Relaxed structures from a DFT study of Ni at the coincidence interface of Cu(111) with Si-terminated 3C-SiC(111)

They can include metastable forms and reference structures, such as a clean host or a free molecule. Learned potentials proposed many of the starting structures, and made any amorphous part.

A periodic cell (C36Cu90NiSi36), relaxed in r2SCAN with the first 31 atoms held:
163
Lattice="8.8487 2.1895 0 -6.3205 6.5684 0 0 0 24.6907" pbc="T T T"
Si -6.311 6.565 21.035
Si -2.102 2.193 21.056
Si 0.854 2.906 21.062
Si 3.801 3.646 21.059
Si -4.214 4.379 21.062
Si -1.255 5.106 21.078
Si 1.691 5.828 21.056
Si -3.354 7.295 21.056
Si -0.404 8.031 21.062
C 4.23 1.941 21.624
C 2.111 4.128 21.624
C 5.064 4.869 21.624
C 1.278 1.195 21.674
C 7.186 2.686 21.674
C -0.829 3.401 21.689
C -2.945 5.589 21.689
C 0.008 6.327 21.689
C 2.941 7.057 21.674
Cu 1.317 2.078 23.549
Cu -1.25 2.238 23.498
Cu 6.401 2.279 23.549
Cu -0.014 4.308 23.487
Cu -2.566 4.429 23.487
Cu -3.741 6.535 23.498
Cu 1.226 6.544 23.498
Cu -6.311 6.565 23.499
Cu -1.185 6.579 23.487
Cu 3.686 6.581 23.549
Cu 3.895 2.175 23.578
Cu 2.481 4.3 23.578
Cu 5.029 4.463 23.578
Cu -0.001 1.449 0.904
Cu 2.564 1.455 0.912
Cu 5.106 1.454 0.905
Cu -1.272 3.647 0.879
Cu 1.263 3.615 0.905
Cu 3.808 3.645 0.921
Cu 6.326 3.66 0.913
Cu 0.025 5.81 0.879
Cu 2.536 5.816 0.912
Cu -5.036 5.851 0.903
Cu -2.497 5.852 0.878
Cu 5.057 5.863 0.906
Cu 1.293 8.011 0.903
Cu 1.292 0.726 2.97
Cu -2.509 2.92 2.967
Cu 0.015 2.909 2.966
Cu 2.554 2.908 2.979
Cu 5.088 2.911 2.978
Cu 7.609 2.911 2.97
Cu -3.762 5.115 2.964
Cu -1.237 5.101 2.954
Cu 1.289 5.091 2.968
Cu 3.818 5.105 2.979
Cu -2.489 7.293 2.967
Cu 0.037 7.282 2.964
Cu 2.559 7.291 2.969
Cu -1.238 2.182 5.032
Cu 1.297 2.179 5.032
Cu 3.835 2.179 5.036
Cu 6.361 2.174 5.033
Cu -2.492 4.374 5.033
Cu 0.034 4.364 5.035
Cu 2.565 4.362 5.036
Cu 5.089 4.369 5.035
Cu 1.306 6.547 5.03
Cu -6.283 6.558 5.026
Cu -3.749 6.564 5.03
Cu -1.22 6.556 5.034
Cu 3.832 6.56 5.029
Cu 0.038 1.446 7.075
Cu 2.582 1.45 7.094
Cu 5.112 1.449 7.104
Cu -1.226 3.636 7.108
Cu 1.311 3.625 7.104
Cu 3.838 3.633 7.113
Cu 6.357 3.637 7.096
Cu -5.009 5.825 7.078
Cu -2.473 5.83 7.103
Cu 0.051 5.814 7.101
Cu 2.579 5.816 7.094
Cu 5.098 5.825 7.099
Cu 1.32 8.002 7.081
Cu 1.316 0.714 9.113
Cu 7.634 2.884 9.114
Cu -3.74 5.113 9.138
Cu 0.088 7.267 9.146
Ni 2.599 7.277 9.106
Cu -2.495 2.91 9.169
Cu 0.042 2.891 9.153
Cu 2.592 2.892 9.186
Cu 5.112 2.911 9.187
Cu -1.203 5.091 9.183
Cu 1.334 5.071 9.157
Cu 3.838 5.095 9.174
Cu -2.443 7.296 9.168
Cu -6.264 6.526 11.111
Cu -1.259 2.13 11.195
Cu 6.381 2.101 11.214
Cu 1.274 2.189 11.223
Cu 1.41 6.501 11.166
Cu -3.729 6.616 11.185
Cu 3.916 6.582 11.181
Cu 0.056 4.34 11.277
Cu -2.458 4.391 11.266
Cu 2.612 4.355 11.334
Cu 5.126 4.353 11.348
Cu -1.167 6.531 11.274
Cu 3.851 2.167 11.362
Si 0.002 0.007 13.437
Si 2.939 0.739 13.447
Si 0.837 2.942 13.449
Si -4.191 4.381 13.439
Si 6.746 4.365 13.446
Si -1.261 5.109 13.43
Si 1.696 5.845 13.44
Si -0.429 8.007 13.449
Si 3.797 3.653 13.466
C 1.258 1.23 14.102
C 4.213 1.944 14.108
C 7.161 2.664 14.101
C -0.849 3.407 14.107
C 2.111 4.143 14.111
C 5.066 4.867 14.108
C -2.942 5.604 14.104
C 0.006 6.315 14.11
C 2.964 7.06 14.093
Si 1.265 1.222 15.998
Si 4.215 1.946 16.01
Si 7.165 2.67 15.997
Si -0.841 3.406 16.004
Si 2.113 4.139 16.01
Si 5.063 4.864 16.009
Si -2.944 5.599 16.002
Si 0.006 6.321 16.004
Si 2.959 7.056 15.992
C -0.421 1.701 16.624
C 2.531 2.433 16.631
C 5.484 3.16 16.63
C -2.524 3.896 16.634
C 0.425 4.619 16.635
C 3.378 5.355 16.629
C -4.63 6.086 16.622
C -1.678 6.811 16.634
C 1.272 7.538 16.623
Si -0.416 1.701 18.519
Si 2.535 2.43 18.529
Si 5.485 3.162 18.529
Si -2.524 3.894 18.534
Si 0.427 4.617 18.535
Si 3.376 5.352 18.528
Si -4.628 6.081 18.518
Si -1.676 6.811 18.534
Si 1.271 7.538 18.518
C 3.799 3.648 19.144
C -6.314 6.566 19.141
C -2.095 2.19 19.15
C 0.847 2.91 19.153
C -4.212 4.384 19.152
C -1.257 5.107 19.168
C 1.688 5.84 19.15
C -3.365 7.291 19.15
C -0.406 8.028 19.152

A periodic cell (C36Cu90NiSi36), relaxed in r2SCAN with the first 31 atoms held:
163
Lattice="8.8487 2.1895 0 -6.3205 6.5684 0 0 0 24.6907" pbc="T T T"
Si -6.311 6.565 21.035
Si -2.102 2.193 21.056
Si 0.854 2.906 21.062
Si 3.801 3.646 21.059
Si -4.214 4.379 21.062
Si -1.255 5.106 21.078
Si 1.691 5.828 21.056
Si -3.354 7.295 21.056
Si -0.404 8.031 21.062
C 4.23 1.941 21.624
C 2.111 4.128 21.624
C 5.064 4.869 21.624
C 1.278 1.195 21.674
C 7.186 2.686 21.674
C -0.829 3.401 21.689
C -2.945 5.589 21.689
C 0.008 6.327 21.689
C 2.941 7.057 21.674
Cu 1.317 2.078 23.549
Cu -1.25 2.238 23.498
Cu 6.401 2.279 23.549
Cu -0.014 4.308 23.487
Cu -2.566 4.429 23.487
Cu -3.741 6.535 23.498
Cu 1.226 6.544 23.498
Cu -6.311 6.565 23.499
Cu -1.185 6.579 23.487
Cu 3.686 6.581 23.549
Cu 3.895 2.175 23.578
Cu 2.481 4.3 23.578
Cu 5.029 4.463 23.578
Cu -0.009 1.455 0.903
Cu 2.556 1.462 0.912
Cu 5.098 1.46 0.905
Cu 1.254 3.622 0.905
Cu -1.281 3.653 0.879
Cu 3.8 3.651 0.92
Cu 6.317 3.666 0.912
Cu 0.016 5.817 0.879
Cu 2.527 5.823 0.912
Cu -5.045 5.857 0.903
Cu -2.505 5.858 0.878
Cu 5.048 5.869 0.905
Cu 1.285 8.017 0.903
Cu 1.276 0.738 2.969
Cu -2.526 2.932 2.967
Cu -0.002 2.921 2.965
Cu 2.538 2.921 2.978
Cu 5.071 2.924 2.977
Cu 7.593 2.924 2.969
Cu -3.779 5.127 2.966
Cu -1.254 5.113 2.954
Cu 1.272 5.104 2.968
Cu 3.801 5.118 2.978
Cu -2.505 7.304 2.966
Cu 0.021 7.295 2.963
Cu 2.542 7.304 2.97
Cu 0.014 0.012 5.027
Cu -1.263 2.201 5.031
Cu 1.272 2.197 5.031
Cu 3.81 2.198 5.032
Cu 6.336 2.195 5.029
Cu -2.516 4.391 5.037
Cu 0.008 4.382 5.037
Cu 2.538 4.379 5.036
Cu 5.063 4.389 5.034
Cu -3.771 6.582 5.028
Cu -1.243 6.574 5.034
Cu 1.281 6.566 5.031
Cu 3.807 6.578 5.03
Cu 0.004 1.477 7.082
Cu 2.551 1.475 7.088
Cu 5.079 1.474 7.101
Cu 1.273 3.646 7.109
Cu -1.253 3.657 7.115
Cu 3.805 3.655 7.111
Cu 6.322 3.662 7.09
Cu 0.019 5.839 7.104
Cu 2.545 5.832 7.093
Cu 5.065 5.85 7.103
Cu -5.037 5.854 7.073
Cu -2.505 5.854 7.104
Cu 1.281 8.031 7.074
Cu 1.275 0.764 9.11
Ni 0.001 2.914 9.145
Cu 7.592 2.937 9.112
Cu -3.775 5.145 9.147
Cu 0.037 7.301 9.148
Cu 2.554 7.3 9.111
Cu -2.527 2.944 9.163
Cu 2.542 2.926 9.179
Cu 5.071 2.942 9.184
Cu -1.243 5.111 9.18
Cu 1.277 5.08 9.166
Cu 3.803 5.114 9.184
Cu -2.487 7.326 9.163
Cu 0.015 0.017 11.118
Cu 6.338 2.146 11.215
Cu -1.304 2.183 11.174
Cu 1.223 2.25 11.197
Cu 1.34 6.544 11.187
Cu 3.863 6.615 11.209
Cu -3.777 6.661 11.182
Cu 3.797 2.214 11.346
Cu -2.516 4.428 11.271
Cu -0.017 4.377 11.254
Cu -1.224 6.575 11.271
Cu 2.551 4.402 11.35
Cu 5.077 4.389 11.352
Si 2.948 0.733 13.445
Si 0.847 2.931 13.448
Si -4.177 4.374 13.448
Si 6.755 4.357 13.439
Si -1.249 5.104 13.424
Si 1.709 5.84 13.445
Si -6.309 6.562 13.441
Si -0.421 8.002 13.449
Si 3.803 3.645 13.466
C 1.266 1.221 14.102
C 4.22 1.938 14.109
C 7.169 2.657 14.101
C -0.84 3.4 14.102
C 2.118 4.136 14.111
C 5.075 4.857 14.107
C -2.93 5.6 14.105
C 0.017 6.31 14.109
C 2.976 7.051 14.1
Si 1.271 1.216 15.998
Si 4.221 1.941 16.01
Si 7.171 2.665 15.996
Si -0.835 3.401 16.001
Si 2.119 4.134 16.011
Si 5.07 4.858 16.009
Si -2.936 5.595 16.002
Si 0.013 6.317 16.004
Si 2.967 7.051 15.996
C -0.416 1.697 16.623
C 2.536 2.428 16.631
C 5.489 3.155 16.631
C -2.518 3.891 16.632
C 0.43 4.614 16.634
C 3.384 5.349 16.631
C -4.623 6.082 16.623
C -1.671 6.807 16.634
C 1.279 7.534 16.624
Si -0.413 1.699 18.519
Si 2.538 2.427 18.53
Si 5.489 3.159 18.529
Si -2.52 3.891 18.533
Si 0.43 4.614 18.534
Si 3.38 5.348 18.529
Si -4.624 6.079 18.518
Si -1.672 6.808 18.534
Si 1.275 7.536 18.519
C 3.802 3.645 19.144
C -6.311 6.564 19.141
C -2.092 2.188 19.15
C 0.849 2.907 19.153
C -4.209 4.381 19.152
C -1.254 5.105 19.168
C 1.691 5.837 19.15
C -3.361 7.289 19.15
C -0.403 8.025 19.153

A slab (C36Cu91NiSi36, net moment 4.4 μB), relaxed in r2SCAN with the first 31 atoms held:
164
Lattice="8.8487 2.1895 0 -6.3205 6.5684 0 0 0 35.41" pbc="T T F"
Si -2.102 2.193 14.074
Si 0.854 2.906 14.081
Si 3.801 3.646 14.077
Si -4.214 4.379 14.081
Si -1.255 5.105 14.096
Si 1.691 5.828 14.074
Si -6.311 6.565 14.053
Si -3.354 7.295 14.074
Si -0.404 8.031 14.081
C 4.23 1.941 14.643
C 2.111 4.127 14.643
C 5.064 4.869 14.643
C 1.278 1.195 14.693
C 7.186 2.686 14.693
C -0.829 3.401 14.708
C -2.944 5.589 14.708
C 0.008 6.327 14.708
C 2.941 7.057 14.693
Cu -1.25 2.238 16.516
Cu -0.014 4.308 16.505
Cu -2.566 4.429 16.505
Cu -3.741 6.535 16.516
Cu 1.226 6.544 16.516
Cu -6.311 6.565 16.517
Cu -1.185 6.579 16.505
Cu 1.317 2.078 16.568
Cu 3.895 2.175 16.596
Cu 6.401 2.278 16.568
Cu 2.481 4.3 16.596
Cu 5.029 4.463 16.596
Cu 3.686 6.581 16.568
Ni -0.415 1.703 4.854
Si 3.806 3.625 6.441
Si -4.192 4.387 6.447
Si 1.678 5.839 6.446
Si -0.018 0.103 6.491
Si 2.944 0.733 6.539
Si 5.918 1.468 6.539
Si -1.993 2.157 6.497
Si 0.77 2.84 6.498
Si -1.251 5.089 6.536
C 2.087 4.104 7.003
C 5.102 4.851 7.003
C 2.949 7.09 7
C 4.223 1.943 7.117
C -2.941 5.592 7.108
C 0.01 6.321 7.108
C 1.291 1.208 7.208
C 7.158 2.66 7.207
C -0.84 3.422 7.214
Si 4.223 1.946 9.025
Si 2.103 4.12 8.97
Si 5.081 4.858 8.97
Si -2.942 5.59 9.022
Si 0.012 6.32 9.022
Si 2.954 7.069 8.966
Si 1.276 1.213 9.067
Si 7.17 2.671 9.067
Si -0.836 3.406 9.073
C 2.54 2.438 9.647
C 5.481 3.168 9.647
C 3.378 5.35 9.56
C -4.629 6.068 9.641
C -1.675 6.807 9.643
C 1.281 7.53 9.641
C -0.412 1.699 9.678
C -2.531 3.888 9.65
C 0.44 4.621 9.65
Si 2.539 2.435 11.549
Si 5.483 3.167 11.549
Si 3.378 5.349 11.516
Si -4.628 6.072 11.54
Si 1.277 7.533 11.54
Si -0.412 1.7 11.559
Si -2.528 3.889 11.554
Si 0.436 4.617 11.554
Si -1.673 6.808 11.55
C -2.095 2.189 12.17
C 0.852 2.911 12.173
C 3.799 3.653 12.152
C -1.255 5.104 12.177
C 1.697 5.837 12.159
C -6.311 6.562 12.161
C 4.634 6.565 12.161
C -3.364 7.29 12.159
C -0.405 8.028 12.162
Cu -0.008 1.45 18.612
Cu 2.555 1.456 18.62
Cu 5.098 1.454 18.613
Cu -1.278 3.648 18.587
Cu 1.256 3.617 18.613
Cu 3.802 3.644 18.629
Cu 6.32 3.659 18.621
Cu 0.018 5.812 18.587
Cu 2.53 5.816 18.621
Cu -5.043 5.852 18.612
Cu -2.505 5.853 18.586
Cu 5.051 5.862 18.614
Cu 1.287 8.01 18.612
Cu 1.27 0.723 20.68
Cu -2.525 2.916 20.675
Cu -0.004 2.907 20.672
Cu 2.532 2.908 20.686
Cu 5.068 2.907 20.688
Cu 7.591 2.907 20.681
Cu -3.783 5.111 20.673
Cu -1.258 5.1 20.66
Cu 1.268 5.092 20.674
Cu 3.8 5.102 20.688
Cu -2.513 7.29 20.674
Cu 0.016 7.281 20.672
Cu 2.539 7.288 20.681
Cu -1.265 2.175 22.739
Cu 1.262 2.175 22.741
Cu 3.796 2.175 22.74
Cu 6.326 2.172 22.741
Cu -2.525 4.368 22.735
Cu -0.001 4.363 22.735
Cu 2.53 4.365 22.74
Cu 5.061 4.366 22.74
Cu -3.786 6.557 22.739
Cu -1.258 6.553 22.735
Cu 1.269 6.551 22.739
Cu 3.798 6.557 22.741
Cu 2.532 8.743 22.744
Cu -0.003 1.447 24.804
Cu 2.527 1.447 24.803
Cu 5.056 1.446 24.805
Cu -1.266 3.636 24.802
Cu 1.263 3.636 24.804
Cu 3.791 3.636 24.803
Cu 6.319 3.634 24.804
Cu -5.055 5.826 24.805
Cu -2.527 5.826 24.803
Cu 0 5.824 24.804
Cu 2.529 5.825 24.805
Cu 5.056 5.825 24.804
Cu 1.264 8.012 24.806
Cu 1.258 0.711 26.86
Cu -2.533 2.899 26.861
Cu -0.005 2.9 26.86
Cu 2.524 2.899 26.861
Cu 5.051 2.898 26.861
Cu 7.579 2.897 26.861
Cu -3.795 5.089 26.86
Cu -1.268 5.087 26.861
Cu 1.261 5.088 26.862
Cu 3.789 5.088 26.861
Cu -2.533 7.277 26.861
Cu -0.005 7.276 26.862
Cu 2.526 7.278 26.861
Cu -1.269 2.167 28.902
Cu 1.259 2.168 28.902
Cu 3.787 2.167 28.903
Cu 6.315 2.166 28.903
Cu -2.532 4.356 28.903
Cu -0.003 4.357 28.903
Cu 2.525 4.357 28.904
Cu 5.052 4.356 28.904
Cu -3.797 6.546 28.901
Cu -1.268 6.546 28.904
Cu 1.261 6.547 28.903
Cu 3.789 6.546 28.903
Cu 2.523 8.736 28.902

A slab (C36Cu91NiSi36, net moment 8.5 μB), relaxed in r2SCAN with the first 31 atoms held:
164
Lattice="8.8487 2.1895 0 -6.3205 6.5684 0 0 0 35.41" pbc="T T F"
Si -2.102 2.193 14.074
Si 0.854 2.906 14.081
Si 3.801 3.646 14.077
Si -4.214 4.379 14.081
Si -1.255 5.105 14.096
Si 1.691 5.828 14.074
Si -6.311 6.565 14.053
Si -3.354 7.295 14.074
Si -0.404 8.031 14.081
C 4.23 1.941 14.643
C 2.111 4.127 14.643
C 5.064 4.869 14.643
C 1.278 1.195 14.693
C 7.186 2.686 14.693
C -0.829 3.401 14.708
C -2.944 5.589 14.708
C 0.008 6.327 14.708
C 2.941 7.057 14.693
Cu -1.25 2.238 16.516
Cu -0.014 4.308 16.505
Cu -2.566 4.429 16.505
Cu -3.741 6.535 16.516
Cu 1.226 6.544 16.516
Cu -6.311 6.565 16.517
Cu -1.185 6.579 16.505
Cu 1.317 2.078 16.568
Cu 3.895 2.175 16.596
Cu 6.401 2.278 16.568
Cu 2.481 4.3 16.596
Cu 5.029 4.463 16.596
Cu 3.686 6.581 16.568
Ni 2.117 4.131 5.072
Si 2.958 0.732 6.5
Si -2.099 2.187 6.503
Si 0.863 2.928 6.498
Si 3.786 3.65 6.502
Si -4.207 4.372 6.5
Si -1.25 5.104 6.5
Si 1.698 5.819 6.498
Si -6.312 6.565 6.501
Si -0.413 8.024 6.502
C 1.27 1.216 7.101
C 4.224 1.946 7.107
C 7.172 2.672 7.106
C -0.832 3.4 7.105
C 5.064 4.859 7.107
C -2.94 5.592 7.101
C 0.013 6.322 7.105
C 2.955 7.05 7.101
C 2.115 4.132 7.216
Si 1.274 1.215 9.013
Si 4.222 1.944 9.02
Si 7.172 2.673 9.016
Si -0.833 3.403 9.018
Si 5.063 4.862 9.02
Si -2.939 5.593 9.015
Si 0.011 6.319 9.018
Si 2.958 7.049 9.013
Si 2.115 4.132 9.064
C -0.412 1.699 9.634
C 5.488 3.16 9.639
C -2.519 3.89 9.64
C -4.627 6.079 9.63
C -1.675 6.808 9.64
C 1.274 7.538 9.634
C 2.538 2.422 9.653
C 0.424 4.619 9.658
C 3.382 5.354 9.653
Si -0.412 1.701 11.537
Si 5.487 3.161 11.545
Si -2.521 3.892 11.549
Si -4.625 6.078 11.535
Si -1.674 6.808 11.549
Si 1.272 7.538 11.537
Si 2.539 2.424 11.552
Si 0.426 4.617 11.557
Si 3.381 5.351 11.552
C -2.092 2.188 12.162
C 0.85 2.909 12.168
C 3.801 3.646 12.159
C -4.208 4.382 12.168
C -1.258 5.106 12.183
C 1.69 5.839 12.165
C -6.311 6.565 12.153
C -3.362 7.287 12.165
C -0.406 8.026 12.165
Cu -0.008 1.45 18.612
Cu 2.555 1.457 18.62
Cu 5.098 1.454 18.613
Cu -1.278 3.649 18.587
Cu 1.257 3.617 18.613
Cu 3.802 3.644 18.629
Cu 6.32 3.659 18.621
Cu 0.018 5.813 18.586
Cu 2.531 5.817 18.621
Cu -5.043 5.852 18.612
Cu -2.505 5.853 18.586
Cu 5.051 5.863 18.614
Cu 1.288 8.011 18.612
Cu 1.27 0.724 20.68
Cu -2.525 2.917 20.675
Cu -0.004 2.907 20.672
Cu 2.533 2.909 20.686
Cu 5.068 2.909 20.688
Cu 7.592 2.908 20.681
Cu -3.783 5.112 20.673
Cu -1.257 5.101 20.66
Cu 1.268 5.093 20.674
Cu 3.801 5.103 20.688
Cu -2.513 7.291 20.674
Cu 0.017 7.282 20.672
Cu 2.539 7.289 20.681
Cu -1.264 2.177 22.739
Cu 1.263 2.177 22.741
Cu 3.796 2.176 22.74
Cu 6.327 2.173 22.741
Cu -2.524 4.37 22.735
Cu -0.001 4.365 22.735
Cu 2.53 4.367 22.74
Cu 5.061 4.367 22.74
Cu -3.786 6.558 22.739
Cu -1.258 6.555 22.735
Cu 1.269 6.552 22.739
Cu 3.798 6.559 22.741
Cu 2.532 8.744 22.744
Cu -0.002 1.448 24.804
Cu 2.527 1.449 24.803
Cu 5.057 1.447 24.805
Cu -1.266 3.637 24.802
Cu 1.263 3.638 24.804
Cu 3.792 3.637 24.803
Cu 6.319 3.636 24.804
Cu -5.055 5.828 24.805
Cu -2.527 5.828 24.803
Cu 0 5.826 24.804
Cu 2.529 5.827 24.805
Cu 5.056 5.827 24.803
Cu 1.264 8.014 24.806
Cu 1.259 0.713 26.86
Cu -2.532 2.9 26.861
Cu -0.005 2.901 26.86
Cu 2.525 2.9 26.861
Cu 5.052 2.9 26.861
Cu 7.579 2.899 26.861
Cu -3.795 5.09 26.86
Cu -1.268 5.089 26.861
Cu 1.261 5.09 26.862
Cu 3.789 5.09 26.861
Cu -2.532 7.279 26.861
Cu -0.004 7.278 26.862
Cu 2.527 7.28 26.861
Cu -1.268 2.168 28.902
Cu 1.259 2.17 28.902
Cu 3.788 2.169 28.903
Cu 6.316 2.168 28.903
Cu -2.532 4.358 28.903
Cu -0.003 4.359 28.903
Cu 2.525 4.359 28.904
Cu 5.053 4.358 28.904
Cu -3.797 6.548 28.901
Cu -1.268 6.548 28.903
Cu 1.261 6.548 28.903
Cu 3.789 6.548 28.903
Cu 2.523 8.737 28.902

A slab (C36Cu90NiSi36, net moment 6.5 μB), relaxed in r2SCAN with the first 31 atoms held:
163
Lattice="8.8487 2.1895 0 -6.3205 6.5684 0 0 0 35.41" pbc="T T F"
Si -2.102 2.193 14.074
Si 0.854 2.906 14.081
Si 3.801 3.646 14.077
Si -4.214 4.379 14.081
Si -1.255 5.105 14.096
Si 1.691 5.828 14.074
Si -6.311 6.565 14.053
Si -3.354 7.295 14.074
Si -0.404 8.031 14.081
C 4.23 1.941 14.643
C 2.111 4.127 14.643
C 5.064 4.869 14.643
C 1.278 1.195 14.693
C 7.186 2.686 14.693
C -0.829 3.401 14.708
C -2.944 5.589 14.708
C 0.008 6.327 14.708
C 2.941 7.057 14.693
Cu -1.25 2.238 16.516
Cu -0.014 4.308 16.505
Cu -2.566 4.429 16.505
Cu -3.741 6.535 16.516
Cu 1.226 6.544 16.516
Cu -6.311 6.565 16.517
Cu -1.185 6.579 16.505
Cu 1.317 2.078 16.568
Cu 3.895 2.175 16.596
Cu 6.401 2.278 16.568
Cu 2.481 4.3 16.596
Cu 5.029 4.463 16.596
Cu 3.686 6.581 16.568
Si -2.099 2.188 6.505
Si 0.851 2.918 6.505
Si 3.801 3.646 6.503
Si -4.202 4.375 6.505
Si -1.255 5.105 6.501
Si 1.694 5.833 6.505
Si -6.311 6.565 6.502
Si -3.36 7.295 6.505
Si -0.414 8.023 6.505
C 1.273 1.213 7.109
C 4.223 1.943 7.118
C 7.172 2.673 7.109
C -0.834 3.403 7.114
C 2.116 4.132 7.118
C 5.065 4.862 7.118
C -2.94 5.592 7.114
C 0.009 6.321 7.114
C 2.959 7.051 7.109
Si 1.274 1.213 9.018
Si 4.223 1.943 9.024
Si 7.171 2.673 9.018
Si -0.835 3.403 9.023
Si 2.116 4.132 9.024
Si 5.065 4.863 9.024
Si -2.939 5.593 9.023
Si 0.009 6.321 9.023
Si 2.959 7.051 9.018
C -0.412 1.699 9.636
C 2.536 2.427 9.643
C 5.489 3.159 9.643
C -2.519 3.891 9.647
C 0.429 4.618 9.647
C 3.379 5.35 9.643
C -4.627 6.079 9.636
C -1.675 6.807 9.647
C 1.274 7.538 9.636
Si -0.412 1.7 11.538
Si 2.538 2.428 11.547
Si 5.488 3.161 11.547
Si 3.378 5.349 11.547
Si -4.625 6.078 11.538
Si 1.272 7.538 11.538
Si -2.521 3.892 11.553
Si 0.429 4.616 11.553
Si -1.673 6.808 11.553
C -2.092 2.188 12.164
C 0.85 2.909 12.166
C 3.801 3.646 12.157
C -4.21 4.381 12.166
C -1.255 5.105 12.182
C 1.69 5.839 12.164
C -6.311 6.565 12.154
C -3.363 7.289 12.164
C -0.405 8.026 12.166
Cu -0.008 1.45 18.612
Cu 2.555 1.457 18.62
Cu 5.098 1.454 18.612
Cu -1.278 3.648 18.587
Cu 1.256 3.618 18.613
Cu 3.802 3.644 18.628
Cu 6.32 3.659 18.621
Cu 0.018 5.813 18.587
Cu 2.53 5.816 18.621
Cu -5.044 5.852 18.612
Cu -2.505 5.853 18.586
Cu 5.051 5.863 18.614
Cu 1.288 8.011 18.612
Cu 1.27 0.724 20.68
Cu -2.525 2.916 20.676
Cu -0.004 2.907 20.672
Cu 2.532 2.909 20.687
Cu 5.067 2.908 20.687
Cu 7.591 2.908 20.681
Cu -3.783 5.111 20.673
Cu -1.258 5.101 20.66
Cu 1.267 5.093 20.674
Cu 3.799 5.103 20.688
Cu -2.513 7.29 20.673
Cu 0.016 7.283 20.672
Cu 2.539 7.289 20.681
Cu -1.265 2.178 22.74
Cu 1.262 2.178 22.742
Cu 3.795 2.177 22.739
Cu 6.326 2.175 22.739
Cu -2.524 4.369 22.737
Cu -0.001 4.365 22.736
Cu 2.528 4.367 22.742
Cu 5.059 4.368 22.739
Cu -3.786 6.559 22.738
Cu -1.257 6.555 22.734
Cu 1.269 6.554 22.738
Cu 3.797 6.56 22.74
Cu 2.532 8.747 22.746
Cu 2.527 1.448 24.8
Cu 5.056 1.448 24.803
Cu -0.004 1.456 24.811
Cu -1.259 3.634 24.808
Cu 1.256 3.633 24.81
Cu 3.79 3.636 24.802
Cu 6.318 3.637 24.8
Cu -5.056 5.83 24.803
Cu -2.526 5.827 24.802
Cu 0.001 5.826 24.8
Cu 2.527 5.826 24.803
Cu 5.057 5.827 24.802
Cu 1.264 8.016 24.804
Cu 1.251 0.721 26.855
Cu -2.522 2.903 26.855
Ni -0.006 2.901 26.862
Cu 2.514 2.901 26.855
Cu 5.051 2.902 26.857
Cu 7.583 2.908 26.855
Cu -3.796 5.094 26.857
Cu -1.263 5.082 26.855
Cu 1.257 5.08 26.856
Cu 3.792 5.09 26.858
Cu -2.534 7.279 26.857
Cu -0.004 7.278 26.858
Cu 2.524 7.278 26.858
Cu -1.265 2.173 28.879
Cu 1.255 2.174 28.879
Cu 3.786 2.17 28.897
Cu 6.316 2.171 28.897
Cu -2.535 4.363 28.898
Cu -0.003 4.356 28.88
Cu 2.53 4.361 28.899
Cu 5.055 4.36 28.899
Cu -1.268 6.548 28.898
Cu 1.259 6.547 28.898
Cu 3.789 6.549 28.899
Cu -3.799 6.553 28.896
Cu 2.522 8.734 28.897
